Relaxed surfaces of CdGeO3 (Pnma)

Miller indices refer to the conventional cell with roughly a = 5.3 Å, b = 7.5 Å, c = 5.2 Å. A slab's termination, or an adsorbate's site, needn't be the most stable one. Unless it was free, the lattice is the bulk crystal's, which may come from another functional.

A (120) slab (16 Cd, 16 Ge and 48 O atoms), relaxed in r2SCAN:
80
Lattice="5.2255 0 0 0 12.9193 0 0 0 26.2286" pbc="T T F"
O 0.229 11.81 6.822
O 4.49 5.387 7.027
Cd 0.019 9.789 7.593
Cd 5.224 3.407 7.687
O 2.161 3.188 7.808
O 1.15 7.795 7.879
O 3.07 9.722 7.975
Ge 0.057 0.041 8.059
O 4.234 1.46 8.132
Ge 5.192 6.543 8.113
O 1.648 0.616 8.651
Cd 2.73 5.201 8.686
O 3.785 7.246 8.942
Cd 2.577 11.58 9.117
Ge 2.625 2.158 9.21
O 0.649 5.41 9.336
Ge 2.573 8.654 9.336
O 4.716 12.031 9.513
O 1.048 9.82 9.65
O 3.872 3.61 9.761
O 1.169 2.87 10.294
O 3.751 9.611 10.546
O 3.118 1.219 10.815
Ge 0.044 4.333 10.815
O 2.039 7.559 10.754
Cd 0.059 1.025 10.871
Ge 0.01 10.78 10.913
Cd 5.112 7.732 11.034
O 1.559 11.917 11.176
O 4.14 5.762 11.398
O 1.495 5.047 11.815
O 4.164 11.847 12.037
Cd 2.598 3.119 12.191
Ge 2.605 6.471 12.25
O 0.475 9.652 12.334
Ge 2.643 12.918 12.333
O 4.78 3.332 12.394
Cd 2.653 9.824 12.503
O 1.161 1.125 12.77
O 3.694 7.889 12.946
O 1.081 7.236 13.283
O 3.774 1.081 13.459
Cd 0.04 5.301 13.726
O 2.167 11.793 13.835
Ge 0.031 2.207 13.896
O 3.088 5.473 13.894
Ge 5.218 8.653 13.979
Cd 5.211 12.005 14.038
O 1.552 3.277 14.192
O 4.108 10.078 14.413
O 1.527 9.362 14.83
O 4.172 3.208 15.053
Cd 2.499 7.392 15.195
Ge 2.622 4.344 15.315
O 0.505 0.986 15.414
Cd 2.672 1.18 15.358
Ge 2.657 10.791 15.413
O 4.651 7.566 15.474
O 1.139 5.514 15.682
O 3.781 12.255 15.935
O 1.259 11.515 16.467
O 3.661 5.304 16.579
O 2.103 3.093 16.716
Ge 5.186 6.471 16.893
O 3.262 9.715 16.892
Ge 0.012 0.047 17.019
Cd 5.19 3.545 17.111
O 1.172 7.878 17.287
Cd 0.117 9.924 17.543
O 4.261 1.589 17.577
O 1.621 0.745 18.097
Ge 2.579 8.582 18.115
Ge 2.67 2.164 18.17
O 0.457 5.403 18.253
O 3.762 7.33 18.349
O 4.773 11.936 18.421
Cd 2.612 11.718 18.542
Cd 2.632 5.335 18.636
O 1.877 9.737 19.202
O 2.842 3.315 19.406

A (111) slab (16 Cd, 16 Ge and 48 O atoms), relaxed in r2SCAN with the first 30 atoms held:
80
Lattice="7.428 0 0 3.676 8.3199 0 0 0 27.726" pbc="T T F"
O 5.341 0.316 11.421
O 7.474 4.345 11.682
O 9.568 6.028 11.711
Cd 3.689 1.752 11.945
Cd 7.345 1.725 11.998
O 5.211 5.738 12.293
O 5.341 3.034 12.777
O 3.782 7.949 12.797
Ge 5.628 7.507 12.917
Ge 9.342 7.507 12.917
O 7.474 7.064 13.038
O 2.238 3.659 13.058
O 2.369 0.955 13.542
Cd 7.663 4.968 13.837
Cd 3.89 4.942 13.889
O 5.44 0.665 14.123
O 7.534 2.348 14.153
O 9.666 6.378 14.414
Ge 1.952 2.518 14.579
Ge 5.666 2.518 14.579
O 5.341 6.978 14.744
O 3.798 2.688 15.005
O 5.892 4.37 15.035
Cd 3.669 0.068 15.321
Cd 7.441 0.094 15.268
O 8.963 4.08 15.616
O 1.665 1.376 16.1
O 7.534 6.292 16.12
Ge 5.666 5.849 16.241
Ge 9.38 5.849 16.241
O 8.467 6.012 6.82
Cd 7.791 8.114 7.233
O 5.766 4.167 7.284
O 5.576 1.332 7.834
O 5.877 7.341 7.856
O 1.84 1.986 8.101
Cd 7.356 2.945 8.054
Ge 5.482 5.682 8.055
O 3.675 5.486 8.154
Ge 9.379 5.812 8.237
Cd 3.932 3.059 8.405
O 9.076 7.297 9.186
O 8.818 4.603 9.405
Ge 5.677 0.823 9.591
Ge 1.877 1.021 9.624
O 3.731 1.104 9.573
O 7.54 0.423 9.695
O 5.836 5.41 9.803
O 6.048 2.639 10.133
Cd 7.529 6.622 10.645
Cd 3.929 6.68 10.554
O 3.76 3.988 10.732
O 1.683 2.341 10.884
O 5.858 8.03 11.066
Ge 5.627 4.149 11.227
Ge 1.909 4.167 11.222
O 5.954 1.981 16.406
O 3.797 5.337 16.365
O 9.813 7.566 16.76
Cd 7.644 3.212 17.117
Cd 4.093 3.262 17.191
O 3.911 0.808 17.525
O 5.403 7.29 17.49
O 6.028 4.64 17.712
Ge 5.8 0.631 17.815
Ge 1.892 0.824 17.919
O 8.893 5.392 18.01
O 7.517 1.127 18.265
O 2.291 2.785 18.416
Cd 7.353 6.905 18.836
Ge 9.308 4.28 19.334
O 5.173 2.872 19.44
O 9.202 8.144 19.421
Ge 6.052 4.352 19.531
Cd 3.926 6.976 19.528
O 2.229 0.321 19.642
O 7.716 3.904 19.995
Cd 3.923 1.414 20.162
O 3.11 5.004 20.247
O 5.811 5.914 20.197

A (001) slab (8 Cd, 8 Ge and 24 O atoms), relaxed in r2SCAN:
40
Lattice="5.2792 0 0 0 7.445 0 0 0 24.3817" pbc="T T F"
O 4.214 0.072 7.34
O 4.214 3.65 7.34
O 2.43 5.584 7.742
Cd 0.053 5.584 7.81
Cd 0.054 1.861 8.058
O 2.356 1.861 8.438
Ge 2.796 3.822 8.398
Ge 2.796 7.346 8.398
O 1.091 4 9.241
O 1.091 7.167 9.241
O 3.686 4.035 9.97
O 3.686 7.132 9.97
O 5.096 1.861 10.382
Ge 0.05 0.017 10.835
Ge 0.05 3.705 10.835
Cd 2.809 1.861 10.858
Cd 2.447 5.584 10.957
O 0.189 5.584 11.256
O 1.563 0.334 11.907
O 1.563 3.388 11.907
O 4.202 0.334 12.474
O 4.202 3.388 12.474
O 2.829 5.584 13.126
Cd 5.086 5.584 13.424
Ge 2.689 0.017 13.547
Cd 0.169 1.861 13.524
Ge 2.689 3.705 13.547
O 2.456 1.861 14
O 1.046 4.035 14.412
O 1.046 7.132 14.412
O 3.731 4 15.14
O 3.731 7.167 15.14
O 4.996 1.861 15.943
Ge 0.156 3.822 15.984
Ge 0.156 7.346 15.984
Cd 2.693 1.861 16.324
Cd 2.692 5.584 16.572
O 5.07 5.584 16.639
O 1.575 0.072 17.042
O 1.575 3.65 17.042

A (121) slab (16 Cd, 16 Ge and 48 O atoms), relaxed in r2SCAN with the first 32 atoms held:
80
Lattice="7.428 0 0 -0.076 10.5166 0 0 0 24.5703" pbc="T T F"
O 0.03 3.933 10.512
Cd 3.593 1.4 10.901
Cd 7.365 1.442 10.859
O -0.03 8.759 10.945
Ge 1.876 3.959 10.971
Ge 5.59 3.959 10.971
Cd 0.159 6.518 11.041
Ge 1.838 9.217 10.971
Ge 5.552 9.217 10.971
O 3.706 9.676 10.996
Cd 3.815 6.477 11.082
O 3.722 3.986 11.429
O 5.816 5.573 11.988
O 2.163 7.673 12.034
O 6.045 0.181 12.122
O 1.589 2.396 12.053
O 1.459 5.114 12.448
O 5.914 2.9 12.517
O 5.265 8.139 12.537
O 1.612 10.239 12.582
O 3.782 1.31 13.142
Cd 3.613 9.335 13.488
Cd 7.269 9.293 13.53
Ge 1.914 1.336 13.6
Ge 5.628 1.336 13.6
O 3.722 6.136 13.574
Ge 1.876 6.594 13.6
Ge 5.59 6.594 13.6
O 0.03 7.053 13.625
Cd 0.139 3.854 13.712
Cd 3.911 3.895 13.67
O 0.046 1.363 14.058
O 1.643 10.32 7.278
O 5.422 2.867 7.353
O 1.655 4.993 7.36
O 5.587 8.177 7.35
Cd 3.659 9.189 7.84
Cd 3.663 4.035 7.905
O 3.722 6.444 7.874
Cd 7.261 4.026 8.106
Cd 0.006 9.119 8.081
O 3.819 0.873 8.282
O 0.113 1.766 8.348
Ge 1.869 1.132 8.449
Ge 1.915 6.38 8.443
Ge 5.57 1.489 8.48
Ge 5.462 6.783 8.489
O 7.323 6.553 8.624
O 2.011 8.122 9.092
O 5.937 10.367 9.325
O 2.354 2.774 9.362
O 5.27 5.023 9.353
O 1.633 0.234 10.014
O 2.111 5.542 10.022
O 5.134 7.74 9.967
O 5.378 2.351 10.068
O 2.126 2.944 14.502
O 5.317 10.27 14.549
O 5.871 5.061 14.556
O 2.294 8.072 14.604
O 2.234 0.273 15.218
O 5.15 2.522 15.208
O 1.491 5.445 15.246
O 5.417 7.69 15.479
O 0.105 9.258 15.946
Ge 1.934 3.806 16.09
Ge 5.635 4.164 16.121
Ge 1.966 9.029 16.081
Ge 5.513 9.432 16.127
O 7.391 3.529 16.222
O 3.685 4.422 16.289
Cd 0.243 1.27 16.465
Cd -0.006 6.693 16.489
Cd 3.841 1.26 16.665
Cd 3.769 6.623 16.73
O 3.706 9.368 16.697
O 5.849 0.302 17.21
O 2.082 2.428 17.218
O 1.841 7.635 17.22
O 5.785 5.492 17.293

A (210) slab (40 Cd, 40 Ge and 120 O atoms), relaxed in r2SCAN with the first 68 atoms held:
200
Lattice="10.4509 0 0 0 15.7983 0 0 0 26.8193" pbc="T T F"
O 0.457 0.847 11.417
O 5.682 0.847 11.417
O 2.156 8.746 11.417
O 7.381 8.746 11.417
Cd 2.654 0.953 11.716
Cd 7.88 0.953 11.716
Cd 5.184 8.852 11.716
Cd 10.409 8.852 11.716
O 1.531 3.341 11.856
O 6.756 3.341 11.856
O 1.082 11.24 11.856
O 6.307 11.24 11.856
Ge 2.613 7.037 12.166
Ge 7.838 7.037 12.166
Ge 0 14.936 12.166
Ge 5.225 14.936 12.166
O 4.144 2.834 12.476
O 9.369 2.834 12.476
O 3.694 10.733 12.476
O 8.92 10.733 12.476
Cd 0.042 5.221 12.616
Cd 5.267 5.221 12.616
Cd 2.571 13.121 12.616
Cd 7.797 13.121 12.616
O 3.07 5.327 12.914
O 8.295 5.327 12.914
O 4.769 13.226 12.914
O 9.994 13.226 12.914
O 1.082 7.086 13.328
O 6.307 7.086 13.328
O 1.531 14.985 13.328
O 6.756 14.985 13.328
Ge 2.613 3.528 13.41
Ge 7.838 3.528 13.41
Ge 0 11.427 13.41
Ge 5.225 11.427 13.41
O 3.694 7.87 13.491
O 8.92 7.87 13.491
O 4.144 15.769 13.491
O 9.369 15.769 13.491
O 2.156 1.729 13.905
O 7.381 1.729 13.905
O 0.457 9.628 13.905
O 5.682 9.628 13.905
Cd 5.184 1.835 14.204
Cd 10.409 1.835 14.204
Cd 2.654 9.734 14.204
Cd 7.88 9.734 14.204
O 1.082 4.223 14.344
O 6.307 4.223 14.344
O 1.531 12.122 14.344
O 6.756 12.122 14.344
Ge 2.613 0.02 14.654
Ge 7.838 0.02 14.654
Ge 0 7.919 14.654
Ge 5.225 7.919 14.654
O 3.694 3.716 14.964
O 8.92 3.716 14.964
O 4.144 11.615 14.964
O 9.369 11.615 14.964
Cd 2.571 6.104 15.103
Cd 7.797 6.104 15.103
Cd 0.042 14.003 15.103
Cd 5.267 14.003 15.103
O 4.769 6.209 15.402
O 9.994 6.209 15.402
O 3.07 14.108 15.402
O 8.295 14.108 15.402
O 4.464 4.055 6.101
O 8.6 11.954 6.101
O 1.554 5.122 6.706
O 1.059 13.021 6.706
Ge 3.11 4.366 7.071
Ge 9.953 12.265 7.071
O 4.657 0.914 7.449
Cd 5.997 3.268 7.368
O 8.406 8.813 7.449
Cd 7.066 11.167 7.368
O 8.165 2.803 7.478
Cd 10.378 3.63 7.547
Cd 2.134 7.122 7.503
O 4.899 10.702 7.478
Cd 2.686 11.53 7.547
Cd 0.479 15.021 7.503
O 10.197 1.156 7.66
O 2.435 2.782 7.67
O 2.867 9.056 7.66
O 0.177 10.681 7.67
Cd 7.451 7.139 8.297
Cd 5.613 15.038 8.297
Ge 3.321 1.43 8.387
Ge 8.633 1.389 8.429
O 6.252 5.371 8.413
Ge 4.43 9.289 8.429
Ge 9.742 9.33 8.387
O 6.812 13.27 8.413
O 3.484 5.543 8.456
O 9.579 13.442 8.456
O 2.257 -0.001 8.736
O 9.332 5.503 8.724
O 5.278 7.762 8.669
O 0.356 7.898 8.736
O 3.732 13.402 8.724
O 7.786 15.661 8.669
O 6.21 2.533 9.405
O 6.854 10.432 9.405
O 0.497 3.492 9.648
Ge 5.049 6.036 9.616
O 2.116 11.391 9.648
Ge 8.014 13.935 9.616
Ge 10.36 6.458 9.738
Ge 2.704 14.357 9.738
Cd 7.644 4.241 9.887
Cd 5.42 12.14 9.887
O 3.587 2.028 10.022
O 9.477 9.927 10.022
O 8.861 2.074 10.08
Cd 2.541 4.235 10.126
O 4.202 9.973 10.08
Cd 0.072 12.135 10.126
O 4.69 4.464 10.543
O 8.374 12.363 10.543
O 1.365 6.111 10.716
O 1.248 14.01 10.716
O 6.792 6.236 10.798
O 6.272 14.135 10.798
Ge 5.257 2.595 10.906
Ge 7.807 10.494 10.906
Ge 10.426 2.51 10.994
O 4.065 6.976 10.963
Ge 2.638 10.41 10.994
O 8.999 14.875 10.963
O 9.404 6.976 11.11
O 3.659 14.875 11.11
O 1.058 0.116 15.683
O 1.555 8.015 15.683
Ge 0.052 4.547 15.816
Ge 2.561 12.447 15.816
Ge 5.251 4.376 15.918
Ge 7.813 12.275 15.918
O 6.463 0.035 15.959
O 3.714 0.843 15.957
O 6.601 7.934 15.959
O 9.35 8.742 15.957
O 9.13 0.879 16.268
O 5.796 2.568 16.283
O 3.934 8.778 16.268
O 7.268 10.467 16.283
O 1.605 5.067 16.737
O 1.008 12.966 16.737
Cd 7.988 2.823 16.772
O 6.871 4.994 16.757
Cd 5.076 10.722 16.772
O 6.193 12.893 16.757
Cd 2.833 2.818 16.96
Cd 10.23 10.718 16.96
O 10.186 3.383 17.074
O 2.877 11.282 17.074
Ge 0.223 0.634 17.155
Ge 5.393 1.002 17.229
Ge 2.389 8.533 17.155
Ge 7.671 8.901 17.229
O 4.26 4.563 17.386
O 8.804 12.463 17.386
Cd 5.032 7.14 17.759
Cd 8.032 15.039 17.759
O 8.083 7.084 18.032
O 4.98 14.983 18.032
O 1.325 1.514 18.144
O 1.288 9.413 18.144
O 2.821 7.087 18.152
O 10.243 14.986 18.152
O 7.019 1.313 18.292
O 6.044 9.212 18.292
O 4.244 1.711 18.426
Ge 1.865 5.581 18.432
Ge 7.276 5.553 18.428
O 8.82 9.61 18.426
Ge 0.748 13.48 18.432
Ge 5.788 13.452 18.428
Cd 3.011 0.009 18.814
Cd 10.053 7.908 18.814
O 8.13 4.092 18.937
O 4.934 11.991 18.937
O 0.34 5.983 19.149
O 2.272 13.882 19.149
Cd 0.112 3.373 19.31
O 2.353 4.17 19.326
O 5.844 5.87 19.336
Cd 2.5 11.273 19.31
O 0.26 12.069 19.326
O 7.22 13.769 19.336
Cd 4.65 3.813 19.454
Cd 8.414 11.712 19.454
Ge 7.522 2.438 19.707
Ge 5.541 10.337 19.707
O 9.132 1.924 20.028
O 3.932 9.823 20.028
O 6.161 2.836 20.633
O 6.902 10.735 20.633
